Relaxed structures from a DFT study of SiCl2SiCl3 adsorbed on Si-terminated Mo3Si(110)

They can include metastable forms and reference structures, such as a clean host or a free molecule. Learned potentials proposed many of the starting structures, and made any amorphous part.

A slab (Cl5Mo48Si26), relaxed in rev-vdW-DF2 with the first 32 atoms held:
79
Lattice="11.9807 0 0 -3.9936 11.2955 0 0 0 25" pbc="T T F"
Si 5.99 0 6
Si 9.984 1.412 6
Si 1.997 2.824 6
Si 5.99 4.236 6
Si -1.997 5.648 6
Si 1.997 7.06 6
Si 5.99 8.472 6
Si -1.997 9.884 6
Mo 0.499 0.706 6.865
Mo 3.494 0.706 6.865
Mo -0.499 3.53 6.865
Mo 8.486 3.53 6.865
Mo 4.493 6.354 6.865
Mo 7.488 6.354 6.865
Mo 0.499 9.178 6.865
Mo 3.494 9.178 6.865
Mo 7.987 0.706 7.729
Mo 5.99 2.118 7.729
Mo 3.994 3.53 7.729
Mo 1.997 4.942 7.729
Mo 0 6.354 7.729
Mo -1.997 7.766 7.729
Mo 7.987 9.178 7.729
Mo 5.99 10.589 7.729
Mo 1.498 2.118 8.594
Mo 10.483 2.118 8.594
Mo 6.489 4.942 8.594
Mo 9.485 4.942 8.594
Mo 2.496 7.766 8.594
Mo 5.491 7.766 8.594
Mo -1.498 10.589 8.594
Mo 1.498 10.589 8.594
Si 0.007 0.005 9.43
Si 3.98 1.407 9.439
Si 7.992 2.841 9.44
Si -0.009 4.221 9.44
Si 3.995 5.654 9.446
Si 7.985 7.038 9.444
Si 0.002 8.472 9.448
Si 3.988 9.872 9.429
Mo 9.421 0.619 10.316
Mo 6.546 0.795 10.314
Mo 5.41 3.464 10.323
Mo 2.538 3.63 10.323
Mo 1.44 6.271 10.292
Mo -1.413 6.414 10.332
Mo -2.54 9.074 10.311
Mo 6.55 9.258 10.316
Mo 1.987 0.693 11.144
Mo -0.014 2.103 11.148
Mo 2.001 9.191 11.144
Mo 9.978 3.521 11.169
Mo 7.991 4.939 11.168
Mo 5.988 6.349 11.169
Mo 3.999 7.765 11.158
Mo -0.001 10.588 11.158
Mo 4.429 2.041 12.095
Mo 7.524 2.172 12.112
Mo 8.441 7.68 12.095
Mo 4.446 10.524 12.098
Mo 7.52 10.648 12.109
Mo 0.448 4.808 12.213
Mo 3.567 5.045 12.205
Mo -0.429 7.878 12.186
Si 1.941 7.005 12.602
Si 6.028 0.061 12.687
Si 9.937 1.347 12.693
Si 2.035 2.839 12.661
Si 5.953 4.153 12.692
Si -1.93 5.714 12.709
Si 6.038 8.529 12.688
Si -2.075 9.829 12.664
Si 1.084 4.856 14.595
Cl 3.278 5.153 14.886
Cl -0.126 8.378 14.887
Cl 0.778 3.24 15.922
Si 0.147 6.551 15.97
Cl -1.778 6.001 16.474
Cl 1.153 7.115 17.671

A slab (Cl5Mo48Si26), relaxed in rev-vdW-DF2 with the first 32 atoms held:
79
Lattice="11.9807 0 0 -3.9936 11.2955 0 0 0 25" pbc="T T F"
Si 5.99 0 6
Si 9.984 1.412 6
Si 1.997 2.824 6
Si 5.99 4.236 6
Si -1.997 5.648 6
Si 1.997 7.06 6
Si 5.99 8.472 6
Si -1.997 9.884 6
Mo 0.499 0.706 6.865
Mo 3.494 0.706 6.865
Mo -0.499 3.53 6.865
Mo 8.486 3.53 6.865
Mo 4.493 6.354 6.865
Mo 7.488 6.354 6.865
Mo 0.499 9.178 6.865
Mo 3.494 9.178 6.865
Mo 7.987 0.706 7.729
Mo 5.99 2.118 7.729
Mo 3.994 3.53 7.729
Mo 1.997 4.942 7.729
Mo 0 6.354 7.729
Mo -1.997 7.766 7.729
Mo 7.987 9.178 7.729
Mo 5.99 10.589 7.729
Mo 1.498 2.118 8.594
Mo 10.483 2.118 8.594
Mo 6.489 4.942 8.594
Mo 9.485 4.942 8.594
Mo 2.496 7.766 8.594
Mo 5.491 7.766 8.594
Mo -1.498 10.589 8.594
Mo 1.498 10.589 8.594
Si 11.977 0.001 9.446
Si 3.994 1.396 9.437
Si 7.992 2.824 9.442
Si -0.009 4.226 9.428
Si 4.007 5.658 9.439
Si 7.966 7.05 9.441
Si 0.002 8.48 9.43
Si 3.986 9.874 9.442
Mo 9.424 0.626 10.318
Mo 6.575 0.779 10.328
Mo 5.455 3.429 10.317
Mo 2.558 3.613 10.312
Mo 1.437 6.265 10.315
Mo -1.441 6.436 10.314
Mo -2.583 9.101 10.307
Mo 6.517 9.284 10.335
Mo 0.013 2.126 11.141
Mo 1.99 9.16 11.149
Mo -0.008 10.576 11.138
Mo 1.993 0.703 11.155
Mo 9.982 3.536 11.153
Mo 7.982 4.935 11.167
Mo 5.986 6.359 11.159
Mo 3.987 7.759 11.167
Mo 4.438 2.028 12.085
Mo 0.452 4.873 12.096
Mo 3.53 4.992 12.111
Mo 8.417 7.689 12.087
Mo -0.455 7.811 12.109
Mo 7.563 2.238 12.218
Mo 4.384 10.501 12.239
Mo 7.58 10.702 12.205
Si 9.968 1.362 12.63
Si -2.009 9.787 12.65
Si 5.986 0.032 12.662
Si 2.04 2.877 12.686
Si 5.915 4.187 12.678
Si -1.959 5.708 12.686
Si 1.951 6.993 12.692
Si 6.026 8.551 12.705
Si 4.323 11.283 14.594
Cl 7.509 2.079 14.819
Cl 7.923 10.751 14.857
Si 10.323 0.567 15.769
Cl 10.96 2.536 15.754
Cl 3.192 10.31 16.082
Cl 6.389 11.241 17.73

A slab (Cl5Mo48Si26), relaxed in rev-vdW-DF2 with the first 32 atoms held:
79
Lattice="11.9807 0 0 -3.9936 11.2955 0 0 0 25" pbc="T T F"
Si 5.99 0 6
Si 9.984 1.412 6
Si 1.997 2.824 6
Si 5.99 4.236 6
Si -1.997 5.648 6
Si 1.997 7.06 6
Si 5.99 8.472 6
Si -1.997 9.884 6
Mo 0.499 0.706 6.865
Mo 3.494 0.706 6.865
Mo -0.499 3.53 6.865
Mo 8.486 3.53 6.865
Mo 4.493 6.354 6.865
Mo 7.488 6.354 6.865
Mo 0.499 9.178 6.865
Mo 3.494 9.178 6.865
Mo 7.987 0.706 7.729
Mo 5.99 2.118 7.729
Mo 3.994 3.53 7.729
Mo 1.997 4.942 7.729
Mo 0 6.354 7.729
Mo -1.997 7.766 7.729
Mo 7.987 9.178 7.729
Mo 5.99 10.589 7.729
Mo 1.498 2.118 8.594
Mo 10.483 2.118 8.594
Mo 6.489 4.942 8.594
Mo 9.485 4.942 8.594
Mo 2.496 7.766 8.594
Mo 5.491 7.766 8.594
Mo -1.498 10.589 8.594
Mo 1.498 10.589 8.594
Si 0.02 0.009 9.444
Si 3.979 1.402 9.44
Si 7.996 2.833 9.429
Si -0.005 4.233 9.445
Si 3.994 5.662 9.439
Si 7.988 7.058 9.448
Si 0.011 8.485 9.44
Si 3.992 9.875 9.43
Mo 9.429 0.622 10.317
Mo 6.551 0.795 10.316
Mo 5.427 3.447 10.314
Mo 2.531 3.629 10.322
Mo 1.417 6.281 10.323
Mo -1.438 6.435 10.292
Mo -2.524 9.077 10.332
Mo 6.573 9.253 10.312
Mo 7.977 4.933 11.145
Mo 4.004 7.779 11.144
Mo 2.007 9.196 11.148
Mo 2.001 0.703 11.168
Mo 0.004 2.121 11.169
Mo 9.987 3.524 11.158
Mo 5.992 6.355 11.158
Mo 0.007 10.598 11.169
Mo 4.454 2.065 12.112
Mo 7.534 2.184 12.098
Mo 3.546 5.028 12.095
Mo 4.449 10.54 12.109
Mo 7.554 10.661 12.095
Mo 0.428 4.839 12.205
Mo 8.405 7.662 12.187
Mo -0.39 7.859 12.212
Si -1.963 5.719 12.603
Si 6.036 0.065 12.693
Si 9.946 1.348 12.688
Si 2.063 2.887 12.692
Si 5.946 4.18 12.687
Si 1.996 7.019 12.66
Si 6.017 8.563 12.664
Si -2.036 9.799 12.709
Si -0.219 7.244 14.594
Cl 0.236 5.078 14.886
Cl 8.037 7.209 14.889
Cl 1.2 8.075 15.921
Si -2.128 7.553 15.97
Cl -2.249 9.548 16.485
Cl 9.66 6.407 17.664

A slab (Cl5Mo48Si26), relaxed in rev-vdW-DF2 with the first 32 atoms held:
79
Lattice="11.9807 0 0 -3.9936 11.2955 0 0 0 25" pbc="T T F"
Si 5.99 0 6
Si 9.984 1.412 6
Si 1.997 2.824 6
Si 5.99 4.236 6
Si -1.997 5.648 6
Si 1.997 7.06 6
Si 5.99 8.472 6
Si -1.997 9.884 6
Mo 0.499 0.706 6.865
Mo 3.494 0.706 6.865
Mo -0.499 3.53 6.865
Mo 8.486 3.53 6.865
Mo 4.493 6.354 6.865
Mo 7.488 6.354 6.865
Mo 0.499 9.178 6.865
Mo 3.494 9.178 6.865
Mo 7.987 0.706 7.729
Mo 5.99 2.118 7.729
Mo 3.994 3.53 7.729
Mo 1.997 4.942 7.729
Mo 0 6.354 7.729
Mo -1.997 7.766 7.729
Mo 7.987 9.178 7.729
Mo 5.99 10.589 7.729
Mo 1.498 2.118 8.594
Mo 10.483 2.118 8.594
Mo 6.489 4.942 8.594
Mo 9.485 4.942 8.594
Mo 2.496 7.766 8.594
Mo 5.491 7.766 8.594
Mo -1.498 10.589 8.594
Mo 1.498 10.589 8.594
Si 0.005 0.008 9.429
Si 3.981 1.409 9.44
Si 7.991 2.842 9.441
Si -0.005 4.223 9.439
Si 3.999 5.655 9.447
Si 7.983 7.041 9.445
Si 0.007 8.479 9.438
Si 3.988 9.871 9.432
Mo 9.422 0.619 10.317
Mo 6.549 0.797 10.312
Mo 5.409 3.468 10.324
Mo 2.54 3.633 10.322
Mo 1.458 6.26 10.295
Mo -1.419 6.413 10.321
Mo -2.556 9.086 10.316
Mo 6.551 9.258 10.319
Mo 1.987 0.693 11.142
Mo 2.003 9.192 11.144
Mo -0.011 2.11 11.151
Mo 9.98 3.523 11.166
Mo 7.992 4.943 11.17
Mo 5.991 6.353 11.176
Mo 3.997 7.763 11.165
Mo -0.002 10.593 11.155
Mo 4.424 2.042 12.092
Mo 7.525 2.172 12.115
Mo 8.455 7.693 12.116
Mo -0.45 7.848 12.083
Mo 4.448 10.527 12.101
Mo 7.531 10.651 12.108
Mo 0.451 4.828 12.23
Mo 3.555 5.048 12.222
Si 1.921 7.029 12.624
Si 6.031 0.067 12.683
Si 9.94 1.351 12.693
Si 2.031 2.841 12.659
Si 5.95 4.156 12.695
Si -1.928 5.704 12.715
Si 6.041 8.534 12.692
Si -2.044 9.822 12.686
Si 1.021 5.007 14.638
Cl 3.252 5.096 14.888
Cl 1.447 1.47 15.61
Cl 0.44 6.651 15.829
Cl 10.444 2.906 15.969
Si 0.503 3.245 16.144
Cl 0.939 3.593 18.121

A slab (Cl5Mo48Si26), relaxed in rev-vdW-DF2 with the first 32 atoms held:
79
Lattice="11.9807 0 0 -3.9936 11.2955 0 0 0 25" pbc="T T F"
Si 5.99 0 6
Si 9.984 1.412 6
Si 1.997 2.824 6
Si 5.99 4.236 6
Si -1.997 5.648 6
Si 1.997 7.06 6
Si 5.99 8.472 6
Si -1.997 9.884 6
Mo 0.499 0.706 6.865
Mo 3.494 0.706 6.865
Mo -0.499 3.53 6.865
Mo 8.486 3.53 6.865
Mo 4.493 6.354 6.865
Mo 7.488 6.354 6.865
Mo 0.499 9.178 6.865
Mo 3.494 9.178 6.865
Mo 7.987 0.706 7.729
Mo 5.99 2.118 7.729
Mo 3.994 3.53 7.729
Mo 1.997 4.942 7.729
Mo 0 6.354 7.729
Mo -1.997 7.766 7.729
Mo 7.987 9.178 7.729
Mo 5.99 10.589 7.729
Mo 1.498 2.118 8.594
Mo 10.483 2.118 8.594
Mo 6.489 4.942 8.594
Mo 9.485 4.942 8.594
Mo 2.496 7.766 8.594
Mo 5.491 7.766 8.594
Mo -1.498 10.589 8.594
Mo 1.498 10.589 8.594
Si 0.006 0.014 9.439
Si 3.992 1.394 9.443
Si -0.011 4.223 9.434
Si 4.004 5.656 9.439
Si 7.975 7.049 9.441
Si 0.007 8.482 9.434
Si 3.986 9.878 9.444
Si 7.991 2.831 9.45
Mo 9.408 0.643 10.297
Mo 6.574 0.777 10.329
Mo 5.45 3.431 10.313
Mo 2.557 3.614 10.316
Mo 1.434 6.265 10.318
Mo -1.441 6.435 10.32
Mo -2.558 9.09 10.315
Mo 6.525 9.272 10.307
Mo 1.998 0.705 11.157
Mo 0.004 2.126 11.155
Mo 9.984 3.531 11.169
Mo 7.989 4.944 11.166
Mo 5.989 6.36 11.16
Mo 3.983 7.756 11.163
Mo 1.99 9.168 11.155
Mo -0.002 10.581 11.16
Mo 4.443 2.036 12.09
Mo 0.451 4.877 12.106
Mo 3.524 4.997 12.114
Mo 8.436 7.713 12.113
Mo -0.458 7.827 12.105
Mo 7.543 10.656 12.071
Mo 7.572 2.225 12.212
Mo 4.392 10.441 12.207
Si 9.951 1.302 12.642
Si 6.033 0.065 12.687
Si 2.041 2.881 12.688
Si 5.917 4.188 12.662
Si -1.959 5.713 12.694
Si 1.946 6.997 12.693
Si 6.037 8.541 12.69
Si -2.044 9.821 12.688
Si 4.32 10.279 14.721
Cl 7.6 2.583 14.896
Cl 2.495 9.664 15.611
Cl 5.73 9.1 15.808
Si 8.685 1.014 15.898
Cl 10.656 1.657 15.876
Cl 8.015 1.134 17.834
